Relaxed structures: I-4 ZnAl2Se4(100) on P63/mmc MoS2(0001)

2 cells of ZnAl2Se4(100) on 14 of MoS2(0001), with [010] along [1-100]; the film is strained by +2.4% and −0.8% in the plane and −0.7% along its normal. The learned potential PET-MAD placed the film on the substrate, for up to three pairs of terminations. DFT then relaxed up to 6 Å on each side of the interface, with the rest of the substrate held and the rest of the film rigid, and the same atoms of each slab alone.

The interface (28 Al, 56 Mo, 112 S, 56 Se and 14 Zn atoms), relaxed in r2SCAN+rVV10:
266
Lattice="0 5.4989 0 -22.2234 0 0 0 0 57.6" pbc="T T F"
S -20.637 0.918 6.628
S -17.462 0.918 6.628
S -14.288 0.918 6.628
S -11.113 0.918 6.628
S -7.938 0.918 6.628
S -4.763 0.918 6.628
S -1.589 0.918 6.628
S -19.05 3.667 6.628
S -15.875 3.667 6.628
S -12.7 3.667 6.628
S -9.525 3.667 6.628
S -6.351 3.667 6.628
S -3.176 3.667 6.628
S -0.001 3.667 6.628
Mo -19.051 1.833 8.184
Mo -15.876 1.833 8.184
Mo -12.701 1.833 8.184
Mo -9.526 1.833 8.184
Mo -6.352 1.833 8.184
Mo -3.177 1.833 8.184
Mo -0.002 1.833 8.184
Mo -20.638 4.583 8.184
Mo -17.463 4.583 8.184
Mo -14.289 4.583 8.184
Mo -11.114 4.583 8.184
Mo -7.939 4.583 8.184
Mo -4.764 4.583 8.184
Mo -1.59 4.583 8.184
S -20.638 0.918 9.74
S -17.463 0.918 9.74
S -14.289 0.918 9.74
S -11.114 0.918 9.74
S -7.939 0.918 9.74
S -4.764 0.918 9.74
S -1.589 0.918 9.74
S -19.051 3.668 9.74
S -15.876 3.668 9.74
S -12.701 3.668 9.74
S -9.526 3.668 9.74
S -6.352 3.668 9.74
S -3.177 3.668 9.74
S -0.002 3.668 9.74
S -19.049 1.833 12.789
S -15.874 1.833 12.789
S -12.699 1.833 12.789
S -9.524 1.833 12.789
S -6.349 1.833 12.789
S -3.175 1.833 12.789
S 0 1.833 12.789
S -20.636 4.582 12.789
S -17.461 4.582 12.789
S -14.287 4.582 12.789
S -11.112 4.582 12.789
S -7.937 4.582 12.789
S -4.762 4.582 12.789
S -1.587 4.582 12.789
Mo -20.636 0.916 14.345
Mo -17.461 0.916 14.345
Mo -14.287 0.916 14.345
Mo -11.112 0.916 14.345
Mo -7.937 0.916 14.345
Mo -4.762 0.916 14.345
Mo -1.587 0.916 14.345
Mo -19.049 3.666 14.345
Mo -15.874 3.666 14.345
Mo -12.699 3.666 14.345
Mo -9.524 3.666 14.345
Mo -6.349 3.666 14.345
Mo -3.175 3.666 14.345
Mo 0 3.666 14.345
S -19.049 1.833 15.901
S -15.874 1.833 15.901
S -12.699 1.833 15.901
S -9.524 1.833 15.901
S -6.349 1.833 15.901
S -3.175 1.833 15.901
S 0 1.833 15.901
S -20.636 4.582 15.901
S -17.461 4.582 15.901
S -14.287 4.582 15.901
S -11.112 4.582 15.901
S -7.937 4.582 15.901
S -4.762 4.582 15.901
S -1.587 4.582 15.901
S -20.636 0.916 18.991
S -17.461 0.916 18.991
S -14.287 0.916 18.991
S -11.112 0.916 18.991
S -7.937 0.916 18.991
S -4.762 0.916 18.991
S -1.587 0.916 18.991
S -19.049 3.666 18.991
S -15.874 3.666 18.991
S -12.699 3.666 18.991
S -9.524 3.666 18.991
S -6.349 3.666 18.991
S -3.175 3.666 18.991
S 0 3.666 18.991
Mo -19.049 1.833 20.546
Mo -15.874 1.833 20.546
Mo -12.699 1.833 20.546
Mo -9.524 1.833 20.546
Mo -6.349 1.833 20.546
Mo -3.175 1.833 20.546
Mo 0 1.833 20.546
Mo -20.636 4.582 20.546
Mo -17.461 4.582 20.546
Mo -14.287 4.582 20.546
Mo -11.112 4.582 20.546
Mo -7.937 4.582 20.546
Mo -4.762 4.582 20.546
Mo -1.587 4.582 20.546
S -20.636 0.916 22.102
S -17.461 0.916 22.102
S -14.287 0.916 22.102
S -11.112 0.916 22.102
S -7.937 0.916 22.102
S -4.762 0.916 22.102
S -1.587 0.916 22.102
S -19.049 3.666 22.102
S -15.874 3.666 22.102
S -12.699 3.666 22.102
S -9.524 3.666 22.102
S -6.349 3.666 22.102
S -3.175 3.666 22.102
S 0 3.666 22.102
S -22.218 1.84 25.162
S -19.047 1.834 25.174
S -15.88 1.833 25.17
S -12.703 1.829 25.154
S -9.52 1.833 25.152
S -6.35 1.838 25.163
S -3.179 1.84 25.157
S -20.631 4.588 25.169
S -17.462 4.584 25.174
S -14.293 4.579 25.163
S -11.115 4.577 25.15
S -7.932 4.585 25.16
S -4.764 4.585 25.163
S -1.588 4.588 25.157
Mo -20.637 0.921 26.727
Mo -17.461 0.917 26.73
Mo -14.286 0.914 26.715
Mo -11.11 0.913 26.702
Mo -7.936 0.919 26.715
Mo -4.764 0.92 26.715
Mo -1.589 0.926 26.708
Mo -19.047 3.667 26.726
Mo -15.874 3.664 26.726
Mo -12.7 3.662 26.711
Mo -9.525 3.667 26.706
Mo -6.35 3.668 26.72
Mo -3.175 3.672 26.716
Mo -0.001 3.674 26.717
S -19.051 1.834 28.286
S -15.867 1.831 28.282
S -12.689 1.823 28.257
S -9.527 1.839 28.257
S -6.351 1.835 28.274
S -3.178 1.835 28.263
S -0.009 1.843 28.27
S -20.638 4.581 28.274
S -17.46 4.581 28.285
S -14.282 4.583 28.272
S -11.114 4.578 28.259
S -7.943 4.584 28.272
S -4.76 4.587 28.276
S -1.588 4.6 28.262
Se -13.092 3.144 31.363
Se -1.98 3.102 31.368
Se -21.328 0.5 31.466
Se -10.215 0.512 31.478
Al -11.714 1.876 32.705
Al -0.592 1.857 32.713
Zn -13.958 4.266 33.175
Zn -2.837 4.252 33.168
Al -20.433 4.933 33.256
Al -9.327 4.939 33.267
Se -18.493 0.467 34.154
Se -7.38 0.466 34.156
Se -15.886 3.139 34.22
Se -4.772 3.135 34.216
Se -12.919 0.531 34.39
Se -1.803 0.513 34.394
Se -21.469 3.171 34.352
Se -10.363 3.174 34.355
Al -17.185 4.572 35.641
Al -6.071 4.567 35.639
Zn -19.91 1.846 35.682
Al -14.459 1.826 35.657
Zn -8.8 1.847 35.681
Al -3.346 1.819 35.652
Se -21.418 0.39 36.998
Se -10.308 0.39 36.998
Se -12.989 3.233 36.958
Se -1.879 3.228 36.956
Se -15.901 0.523 37.056
Se -4.789 0.52 37.054
Se -18.49 3.2 37.117
Se -7.379 3.199 37.116
Al -11.648 1.836 38.388
Al -0.537 1.836 38.388
Al -19.982 4.587 38.398
Zn -14.425 4.581 38.408
Al -8.87 4.587 38.398
Zn -3.313 4.581 38.408
Se -18.529 0.489 39.699
Se -7.418 0.489 39.699
Se -12.963 0.45 39.844
Se -1.852 0.45 39.844
Se -15.888 3.129 39.751
Se -4.777 3.129 39.751
Se -21.429 3.268 39.785
Se -10.318 3.268 39.785
Al -14.426 1.838 41.15
Al -3.314 1.838 41.15
Al -17.204 4.586 41.139
Al -6.093 4.586 41.139
Zn -19.98 1.832 41.16
Zn -8.869 1.832 41.16
Se -21.444 0.379 42.502
Se -10.333 0.379 42.502
Se -15.874 0.518 42.536
Se -4.762 0.518 42.536
Se -12.974 3.238 42.451
Se -1.862 3.238 42.451
Se -18.519 3.199 42.596
Se -7.407 3.199 42.596
Al -11.648 1.836 43.891
Al -0.537 1.836 43.891
Al -19.982 4.587 43.901
Zn -14.425 4.581 43.911
Al -8.87 4.587 43.901
Zn -3.313 4.581 43.911
Se -18.529 0.489 45.202
Se -7.418 0.489 45.202
Se -12.984 0.448 45.338
Se -1.872 0.448 45.338
Se -15.888 3.129 45.254
Se -4.777 3.129 45.254
Se -21.429 3.268 45.287
Se -10.318 3.268 45.287
Zn -19.956 1.819 46.645
Zn -8.845 1.819 46.645
Al -17.191 4.598 46.644
Al -6.08 4.598 46.644
Al -14.444 1.844 46.66
Al -3.332 1.844 46.66
Se -12.93 3.152 47.947
Se -1.819 3.152 47.947
Se -21.495 0.483 47.976
Se -10.383 0.483 47.976
Se -15.882 0.521 48.071
Se -4.771 0.521 48.071
Se -18.506 3.202 48.13
Se -7.395 3.202 48.13
Al -20.439 4.218 49.058
Al -9.328 4.218 49.058
Zn -13.961 4.933 49.162
Zn -2.849 4.933 49.162
Al -11.716 1.804 49.63
Al -0.605 1.804 49.63
Se -21.32 3.159 50.86
Se -10.208 3.159 50.86
Se -13.097 0.544 50.979
Se -1.986 0.544 50.979

The strained slab of I-4 ZnAl2Se4(100) alone (28 Al, 56 Se and 14 Zn atoms), relaxed in r2SCAN+rVV10:
98
Lattice="0 5.4989 0 -22.2234 0 0 0 0 33.6" pbc="T T F"
Se -13.076 3.128 6.982
Se -1.965 3.127 6.979
Se -21.318 0.507 7.093
Se -10.205 0.509 7.096
Al -11.704 1.866 8.335
Al -0.594 1.865 8.333
Zn -13.948 4.237 8.795
Zn -2.836 4.234 8.793
Al -20.428 4.954 8.896
Al -9.315 4.956 8.898
Se -18.494 0.478 9.812
Se -7.381 0.477 9.813
Se -15.875 3.144 9.869
Se -4.763 3.142 9.868
Se -12.923 0.519 10.014
Se -1.813 0.519 10.013
Se -21.475 3.185 9.98
Se -10.361 3.186 9.982
Al -14.449 1.821 11.295
Al -3.338 1.819 11.295
Zn -19.924 1.861 11.318
Zn -8.812 1.86 11.319
Al -17.182 4.572 11.287
Al -6.069 4.571 11.287
Se -21.416 0.397 12.641
Se -10.305 0.397 12.641
Se -12.988 3.231 12.599
Se -1.877 3.231 12.599
Se -15.893 0.525 12.696
Se -4.782 0.524 12.697
Se -18.497 3.203 12.756
Se -7.385 3.202 12.757
Al -11.649 1.839 14.03
Al -0.537 1.839 14.03
Al -19.982 4.589 14.04
Zn -14.425 4.583 14.05
Al -8.87 4.589 14.04
Zn -3.313 4.583 14.05
Se -18.53 0.491 15.341
Se -7.418 0.491 15.341
Se -15.889 3.131 15.393
Se -4.777 3.131 15.393
Se -21.43 3.27 15.426
Se -10.318 3.27 15.426
Se -12.964 0.452 15.486
Se -1.852 0.452 15.486
Zn -19.981 1.834 16.801
Al -14.426 1.84 16.791
Zn -8.869 1.834 16.801
Al -3.314 1.84 16.791
Al -17.205 4.588 16.781
Al -6.093 4.588 16.781
Se -21.445 0.382 18.144
Se -10.333 0.382 18.144
Se -12.974 3.241 18.092
Se -1.862 3.241 18.092
Se -15.874 0.521 18.178
Se -4.762 0.521 18.178
Se -18.52 3.201 18.238
Se -7.408 3.201 18.238
Al -11.649 1.839 19.532
Al -0.537 1.839 19.532
Al -19.982 4.589 19.542
Al -8.87 4.589 19.542
Zn -14.425 4.583 19.552
Zn -3.313 4.583 19.552
Se -18.53 0.491 20.844
Se -7.418 0.491 20.844
Se -15.889 3.131 20.895
Se -4.777 3.131 20.895
Se -21.43 3.27 20.929
Se -10.318 3.27 20.929
Se -12.984 0.451 20.98
Se -1.872 0.451 20.98
Zn -19.957 1.821 22.287
Al -14.444 1.847 22.301
Zn -8.845 1.821 22.287
Al -3.333 1.847 22.301
Al -17.192 4.601 22.285
Al -6.08 4.601 22.285
Se -21.495 0.485 23.617
Se -10.383 0.485 23.617
Se -12.93 3.155 23.588
Se -1.819 3.155 23.588
Se -15.883 0.523 23.712
Se -4.771 0.523 23.712
Se -18.507 3.204 23.772
Se -7.395 3.204 23.772
Al -20.44 4.22 24.7
Al -9.328 4.22 24.7
Zn -13.961 4.935 24.804
Zn -2.849 4.935 24.804
Al -11.716 1.806 25.272
Al -0.605 1.806 25.272
Se -21.32 3.161 26.502
Se -10.208 3.161 26.502
Se -13.098 0.546 26.621
Se -1.986 0.546 26.621
